Relaxed surfaces of Lu3Si3Fe2 (Cmcm)

Miller indices refer to the conventional cell with roughly a = 4.1 Å, b = 10.2 Å, c = 13.4 Å. A slab's termination, or an adsorbate's site, needn't be the most stable one. Unless it was free, the lattice is the bulk crystal's, which may come from another functional.

A (010) slab (8 Fe, 12 Lu and 12 Si atoms), relaxed in r2SCAN:
32
Lattice="4.0628 0 0 0 13.4222 0 0 0 23.7917" pbc="T T F"
Lu 0 1.482 7.738
Lu 0 5.23 7.738
Si 2.031 7.25 7.972
Si 2.031 12.884 7.972
Lu 2.031 10.067 8.153
Si 2.031 3.356 8.536
Fe 0 7.838 9.01
Fe 0 12.295 9.01
Fe 2.031 1.11 9.694
Fe 2.031 5.601 9.694
Si 0 10.067 10.128
Lu 0 3.356 10.557
Si 0 0.536 10.716
Si 0 6.175 10.716
Lu 2.031 8.227 11.052
Lu 2.031 11.907 11.052
Lu 2.031 1.516 12.74
Lu 2.031 5.195 12.74
Si 0 7.247 13.075
Si 0 12.887 13.075
Lu 0 10.067 13.235
Si 0 3.355 13.664
Fe 2.031 7.821 14.097
Fe 2.031 12.312 14.097
Fe 0 1.127 14.782
Fe 0 5.584 14.782
Si 2.031 10.067 15.256
Lu 2.031 3.356 15.639
Si 2.031 0.539 15.82
Si 2.031 6.172 15.82
Lu 0 8.193 16.054
Lu 0 11.941 16.054

A (041) slab (20 Fe, 30 Lu and 30 Si atoms, net moment 1.2 μB), relaxed in r2SCAN with the first 41 atoms held:
80
Lattice="4.0628 0 0 2.0314 27.3271 0 0 0 29.959" pbc="T T F"
Fe 2.031 1.236 11.946
Si 2.031 23.384 11.916
Lu 4.063 21.314 11.955
Fe 4.063 3.548 12.263
Si 2.031 8.727 12.293
Lu 4.063 10.797 12.253
Lu 4.063 17.703 12.643
Lu 2.031 5.912 12.652
Fe 4.063 24.144 12.788
Si 2.031 19.679 13.196
Si 2.031 3.162 13.353
Si 2.031 15.764 13.367
Si 4.063 26.574 13.524
Fe 2.031 22.109 13.933
Lu 4.063 1.223 14.077
Lu 2.031 13.014 14.068
Si 2.031 10.199 14.427
Lu 4.063 8.129 14.467
Fe 4.063 15.378 14.458
Fe 2.031 17.69 14.774
Si 4.063 22.869 14.804
Lu 2.031 24.939 14.765
Lu 4.063 4.518 15.155
Lu 4.063 20.054 15.164
Fe 4.063 10.959 15.299
Si 2.031 6.494 15.708
Si 2.031 2.579 15.879
Si 4.063 17.304 15.864
Si 4.063 13.389 16.036
Fe 2.031 8.924 16.444
Lu 2.031 15.365 16.589
Lu 4.063 27.156 16.58
Si 4.063 24.341 16.939
Fe 4.063 2.192 16.969
Lu 2.031 22.271 16.978
Fe 2.031 4.505 17.286
Si 4.063 9.684 17.316
Lu 2.031 11.754 17.276
Lu 4.063 6.869 17.675
Lu 2.031 18.66 17.666
Fe 2.031 25.101 17.811
Lu 2.031 16.629 7.641
Si 4.063 18.426 8.211
Si 4.063 14.741 8.407
Lu 4.063 12.026 9.063
Si 4.063 9.253 9.424
Lu 2.031 7.24 9.546
Fe 2.031 14.382 9.512
Fe 4.063 16.658 9.789
Lu 2.031 19.087 10.013
Lu 2.031 3.563 10.239
Fe 2.031 10.028 10.319
Si 4.063 5.543 10.682
Si 4.063 1.623 10.832
Si 2.031 16.335 10.866
Si 2.031 12.412 10.989
Fe 4.063 7.957 11.417
Lu 4.063 14.391 11.579
Lu 2.031 26.204 11.57
Si 4.063 20.64 18.238
Si 4.063 4.105 18.406
Si 4.063 16.73 18.381
Si 4.063 0.189 18.552
Fe 4.063 23.03 18.912
Lu 2.031 2.17 18.999
Lu 4.063 14.01 19.068
Si 4.063 11.232 19.375
Fe 2.031 16.348 19.485
Lu 2.031 9.176 19.552
Fe 4.063 18.669 19.741
Lu 4.063 25.821 19.683
Si 2.031 23.802 19.808
Lu 2.031 21.016 20.173
Fe 2.031 11.97 20.287
Si 2.031 18.294 20.856
Si 2.031 14.381 21.049
Fe 4.063 10.12 21.361
Lu 4.063 16.374 21.485
Si 2.031 10.561 22.244
Lu 4.063 12.678 22.18

A (001) slab (4 Fe, 6 Lu and 6 Si atoms, net moment 0.3 μB), relaxed in r2SCAN with the first 6 atoms held:
16
Lattice="4.0628 0 0 2.0314 5.1134 0 0 0 26.8246" pbc="T T F"
Lu 2.031 0.838 10.656
Si 4.063 1.751 12.493
Lu 2.031 3.753 12.493
Lu 2.031 0.838 14.331
Fe 4.063 2.929 14.743
Si 2.031 3.927 15.326
Lu 4.063 4.191 7.671
Fe 2.031 2.178 8.247
Si 4.063 1.169 8.478
Si 2.031 3.958 9.674
Fe 4.063 2.935 10.243
Si 4.063 1.188 16.381
Fe 2.031 2.176 16.991
Lu 4.063 4.313 17.385
Si 2.031 3.39 19.133
Lu 4.063 1.447 19.217
